Relaxed structures from a DFT study of gaseous ZnMe(nBu); name: butyl(methyl)zinc

They can include metastable forms and fragments. An ion may have rearranged or come apart. Learned potentials proposed many of the starting structures.

The neutral form of ZnMe(nBu) (5 C, 12 H and 1 Zn atoms, singlet), relaxed in ωB97X-D3(BJ):
18
pbc="F F F"
Zn -0.424 1.524 -1.178
C 0.138 1.916 -2.998
H 0.892 1.191 -3.351
H 0.585 2.922 -3.077
H -0.712 1.876 -3.7
C 0.806 -2.296 1.331
C -0.007 -1.229 0.6
C -0.117 0.091 1.366
C -0.987 1.138 0.655
H 1.834 -1.947 1.526
H 0.35 -2.541 2.305
H 0.873 -3.228 0.748
H -1.023 -1.611 0.393
H 0.449 -1.038 -0.392
H 0.901 0.49 1.53
H -0.516 -0.124 2.376
H -1.005 2.077 1.237
H -2.037 0.788 0.629

The cation of ZnMe(nBu) (5 C, 12 H and 1 Zn atoms, charge +1, doublet), relaxed in ωB97X-D3(BJ):
18
pbc="F F F"
Zn -0.013 1.292 0.014
C 0.572 3.104 -0.4
H 1.286 3.43 0.369
H -0.309 3.762 -0.408
H 1.05 3.085 -1.39
C 0.331 -0.942 -1.311
C -0.114 -1.957 -0.258
C -0.12 -1.37 1.158
C -0.975 -0.161 1.341
H -0.467 -0.198 -1.54
H 1.279 -0.438 -1.032
H 0.528 -1.405 -2.29
H 0.563 -2.824 -0.277
H -1.116 -2.339 -0.513
H 0.907 -1.187 1.523
H -0.528 -2.118 1.876
H -0.914 0.394 2.288
H -1.961 -0.128 0.849
